Relaxed crystal structures

NaNiO2 (C2/m), relaxed in PBEsol:
{"group": "C2/m", "cell": {"a": 5.38, "b": 2.821, "c": 5.524, "beta": 111.01}, "sites": [["Na", "2a", 0, 0, 0], ["Ni", "2d", 0, 0.5, 0.5], ["O", "4i", 0.2121, 0, 0.6938]]}

NiPt3O6 (Cmmm), relaxed in r2SCAN+U+rVV10:
{"group": "Cmmm", "cell": {"a": 7.122, "b": 9.862, "c": 3.149}, "sites": [["Ni", "2a", 0, 0, 0], ["Pt", "2b", 0.5, 0, 0], ["Pt", "4f", 0.25, 0.25, 0.5], ["O", "4j", 0, 0.147, 0.5], ["O", "8p", 0.2111, 0.3731, 0]]}
